Relaxed surfaces of ZrInSn (I41/amd)

Miller indices refer to the conventional cell with roughly a = 4.3 Å, c = 28.4 Å. A slab's termination, or an adsorbate's site, needn't be the most stable one. Unless it was free, the lattice is the bulk crystal's, which may come from another functional.

A (001) slab (4 In, 4 Sn and 4 Zr atoms), relaxed in r2SCAN with the first 4 atoms held:
12
Lattice="4.2248 0 0 0 4.2248 0 0 0 28.0777" pbc="T T F"
In 2.112 0 12.933
In 0 2.112 12.892
Zr 2.112 2.112 15.144
Sn 0 0 15.644
Sn 2.112 0 7.795
Zr 0 2.112 8.086
Sn 0 0 10.272
Zr 2.112 2.112 10.616
Sn 0 2.112 17.884
Zr 2.112 0 18.143
In 0 0 20.562
In 2.112 2.112 20.557

A (001) slab (4 In, 4 Sn and 4 Zr atoms), relaxed in r2SCAN:
12
Lattice="4.2248 0 0 0 4.2248 0 0 0 28.1075" pbc="T T F"
Sn 0 0 7.543
Zr 2.112 2.112 8.095
In 0 2.112 10.236
In 2.112 0 10.254
Zr 2.112 2.112 12.451
Sn 0 0 12.968
Sn 0 2.112 15.14
Zr 2.112 0 15.656
In 0 0 17.872
In 2.112 2.112 17.854
Zr 2.112 0 20.013
Sn 0 2.112 20.564
